Relaxed structures: I4/mmm Nd2O2Te(101) on P-3m1 La2O3(01-11)

1 cell of Nd2O2Te(101) on 1 of La2O3(01-11), with [010] along [2-1-10]; the film is strained by +3.3% and −3.0% in the plane and −0.8% along its normal. The learned potential PET-MAD placed the film on the substrate, for up to three pairs of terminations. DFT then relaxed up to 6 Å on each side of the interface, with the rest of the substrate held and the rest of the film rigid, and the same atoms of each slab alone.

The interface (14 La, 10 Nd, 31 O and 5 Te atoms), relaxed in r2SCAN+rVV10:
60
Lattice="3.9241 0 0 1.9621 6.9629 0 0 0 53.76" pbc="T T F"
O 1.96 5.966 7.344
La 3.919 4.836 7.929
O 1.967 2.831 8.354
La 3.922 1.047 8.489
O 3.924 6.905 9.135
O 3.925 4.345 10.203
La 1.961 3.181 10.825
O 3.923 1.306 11.034
La 3.925 6.434 11.416
O 1.964 5.313 12.058
O 1.962 2.653 13.152
La 3.924 1.525 13.82
O 3.924 6.634 14.081
La 1.962 4.781 14.342
O 3.924 3.653 15.009
O 3.924 0.994 16.118
La 3.924 6.83 16.786
O 1.962 4.976 17.047
La 3.924 3.122 17.308
O 1.962 1.995 17.976
O 3.924 6.298 19.084
La 1.962 5.171 19.752
O 3.924 3.317 20.013
La 1.962 1.463 20.274
O 3.924 0.336 20.942
O 1.962 4.684 22.063
La 3.925 3.547 22.709
O 1.962 1.667 22.935
La 1.963 6.801 23.238
O 3.925 5.711 23.98
O 3.925 2.843 24.893
La 1.963 1.853 25.633
O 3.925 0.159 26.226
La 3.925 4.986 26.291
O 1.963 3.881 26.611
Nd 3.925 0.148 28.613
O 3.925 5.897 28.585
Te 1.963 2.426 29.772
O 1.964 6.151 30.697
Nd 3.926 5.004 30.904
Nd 3.926 0.914 32.327
O 3.926 6.654 32.61
Te 1.965 3.556 33.587
O 3.928 0.402 34.55
Nd 3.926 6.112 34.874
Nd 3.928 2.252 36.131
O 1.965 1.001 36.459
Te 1.965 4.81 37.417
O 3.928 1.656 38.38
Nd 1.964 0.402 38.703
Nd 3.928 3.505 39.96
O 1.965 2.254 40.288
Te 1.965 6.064 41.246
O 3.929 2.94 42.266
Nd 1.964 1.685 42.554
Nd 3.93 4.675 43.954
O 1.967 3.436 44.227
Te 3.928 0.238 45.206
O 3.931 3.77 46.229
Nd 1.968 2.677 46.334

The slab of P-3m1 La2O3(01-11) alone (14 La and 21 O atoms), relaxed in r2SCAN+rVV10:
35
Lattice="3.9241 0 0 1.9621 6.9629 0 0 0 33.6" pbc="T T F"
O 1.96 5.966 7.095
La 3.919 4.836 7.68
O 1.967 2.831 8.105
La 3.922 1.047 8.239
O 3.924 6.905 8.885
O 3.925 4.345 9.953
La 1.961 3.181 10.576
O 3.923 1.306 10.784
La 3.925 6.434 11.166
O 1.964 5.313 11.809
O 1.962 2.653 12.903
La 3.924 1.525 13.57
O 3.924 6.634 13.831
La 1.962 4.781 14.092
O 3.924 3.653 14.76
O 3.924 0.994 15.869
La 3.924 6.83 16.536
O 1.962 4.976 16.797
La 3.924 3.122 17.059
O 1.962 1.995 17.726
O 3.924 6.298 18.835
La 1.962 5.171 19.502
O 3.924 3.317 19.764
La 1.962 1.463 20.025
O 3.924 0.336 20.692
O 1.962 4.615 21.786
La 3.924 3.499 22.454
O 1.962 1.663 22.828
La 1.962 6.748 23.029
O 3.925 5.593 23.668
O 3.924 3.007 24.743
La 1.962 1.895 25.396
O 3.926 0.128 25.524
La 3.924 5.069 25.94
O 1.962 3.956 26.546

The strained slab of I4/mmm Nd2O2Te(101) alone (10 Nd, 10 O and 5 Te atoms), relaxed in r2SCAN+rVV10:
25
Lattice="3.9241 0 0 1.9621 6.9629 0 0 0 32" pbc="T T F"
Nd 3.928 0.138 7.234
O 3.928 6.001 7.245
Te 1.966 2.514 8.345
O 1.966 6.287 9.272
Nd 3.928 5.098 9.479
Nd 3.928 1.049 10.912
O 3.929 6.773 11.185
Te 1.967 3.676 12.17
O 3.929 0.522 13.133
Nd 3.928 6.231 13.456
Nd 3.929 2.372 14.713
O 1.966 1.121 15.041
Te 1.967 4.93 15.999
O 3.929 1.776 16.962
Nd 1.966 0.522 17.286
Nd 3.929 3.625 18.542
O 1.966 2.374 18.871
Te 1.967 6.183 19.828
O 3.931 3.06 20.848
Nd 1.966 1.805 21.136
Nd 3.931 4.795 22.537
O 1.969 3.556 22.809
Te 3.93 0.358 23.788
O 3.933 3.89 24.811
Nd 1.969 2.797 24.917
